Relaxed structures from a DFT study of these cases:
- the sublimation Al3(OMe)3Cl6(s) → Al3(OMe)3Cl6(g); molecular crystal, 4 formula units per primitive cell
- the sublimation 1/3 Al3(OMe)3Cl6(s) → AlCCl2H3O(g); molecular crystal, 4 formula units per primitive cell
- gaseous Al3(OMe)3Cl6 in the saturated vapor over solid Al3(OMe)3Cl6; molecular crystal, 4 formula units per primitive cell
- gaseous AlCCl2H3O in the saturated vapor over solid Al3(OMe)3Cl6; molecular crystal, 4 formula units per primitive cell
- gaseous AlCCl2H3O, the monomer of Al3(OMe)3Cl6; 4 formula units per primitive cell

They can include metastable forms, forms that only their symmetry keeps from distorting, and reference structures, such as a clean host or a free molecule. Many lattices were held, and may come from another functional.

The crystal (AlCCl2H3O), relaxed in rev-vdW-DF2 with the lattice free:
{"group": "P2_1/c", "cell": {"a": 10.386, "b": 13.617, "c": 10.584, "beta": 90.54}, "sites": [["Al", "4e", 0.1055, 0.5495, 0.184], ["Al", "4e", 0.3016, 0.1309, 0.7033], ["Al", "4e", 0.3524, 0.5662, 0.3588], ["C", "4e", 0.1925, 0.7288, 0.2984], ["C", "4e", 0.2657, 0.0202, 0.4809], ["C", "4e", 0.2711, 0.1173, 0.969], ["Cl", "4e", 0.0269, 0.6435, 0.0435], ["Cl", "4e", 0.0269, 0.5305, 0.7044], ["Cl", "4e", 0.1841, 0.2429, 0.2221], ["Cl", "4e", 0.3792, 0.6148, 0.5472], ["Cl", "4e", 0.4827, 0.1629, 0.6234], ["Cl", "4e", 0.4967, 0.0919, 0.2696], ["H", "4e", 0.0898, 0.7467, 0.2902], ["H", "4e", 0.1707, 0.1413, 0.9595], ["H", "4e", 0.1968, 0.5278, 0.9319], ["H", "4e", 0.2293, 0.7477, 0.8911], ["H", "4e", 0.2468, 0.7363, 0.722], ["H", "4e", 0.2669, 0.0923, 0.4347], ["H", "4e", 0.2826, 0.0677, 0.0498], ["H", "4e", 0.3368, 0.18, 0.9794], ["H", "4e", 0.3621, 0.5127, 0.9826], ["O", "4e", 0.208, 0.6212, 0.2897], ["O", "4e", 0.2229, 0.0333, 0.6131], ["O", "4e", 0.3061, 0.0632, 0.8523]]}

A free molecule (3 Al, 3 C, 6 Cl, 9 H and 3 O atoms), relaxed in rev-vdW-DF2:
24
pbc="F F F"
H 2.031 -2.91 -0.051
H 2.991 -1.648 -0.915
H 1.69 -2.549 -1.773
H 1.45 2.687 -1.538
H 1.47 2.693 0.268
H 0.188 3.589 -0.626
H -2.11 -1.986 1.817
H -2.712 -1.38 0.226
H -3.151 -0.522 1.747
Cl -1.365 -0.794 -2.454
Cl 1.952 0.509 -3.013
Cl 0.387 -2.888 2.204
Cl 1.754 0.447 2.278
Cl -1.09 2.861 2.124
Cl -3.275 1.693 -0.414
O 1.029 -1.11 -0.401
O -0.013 1.5 -0.618
O -1.171 -0.253 1.104
C 2.007 -2.122 -0.812
C 0.839 2.706 -0.629
C -2.375 -1.099 1.232
Al 0.396 0.053 -1.664
Al 0.501 -0.965 1.341
Al -1.424 1.488 0.565

A free molecule (3 Al, 3 C, 6 Cl, 9 H and 3 O atoms), relaxed in rev-vdW-DF2:
24
pbc="F F F"
H -1.887 0.652 -2.938
H -1.561 2.273 -2.21
H -2.902 1.249 -1.585
H 0.79 -3.537 0.322
H -0.067 -3.184 -1.219
H -0.886 -2.881 0.361
H 2.031 2.147 0.912
H 1.89 1.663 2.641
H 0.666 2.766 1.918
Cl 2.105 0.832 -1.826
Cl -0.173 -1.525 -3.325
Cl -1.822 2.981 0.941
Cl -2.445 -0.528 1.507
Cl 0.625 -2.042 3.031
Cl 3.42 -0.692 1.311
O -0.974 0.619 -1.057
O 0.61 -1.504 -0.166
O 0.517 0.756 1.338
C -1.892 1.245 -2.015
C 0.07 -2.878 -0.177
C 1.336 1.921 1.73
Al 0.417 -0.415 -1.629
Al -1.195 0.977 0.723
Al 1.329 -0.894 1.414

A free molecule (1 Al, 1 C, 2 Cl, 3 H and 1 O atoms), relaxed in rev-vdW-DF2:
8
pbc="F F F"
H 0.092 1.187 1.154
H -1.617 0.655 1.234
H -1.105 1.829 -0.013
Cl 0.601 -2.563 -2.165
Cl 2.598 -0.819 0.294
O -0.553 -0.134 -0.352
Al 0.782 -1.091 -0.706
C -0.798 0.936 0.553
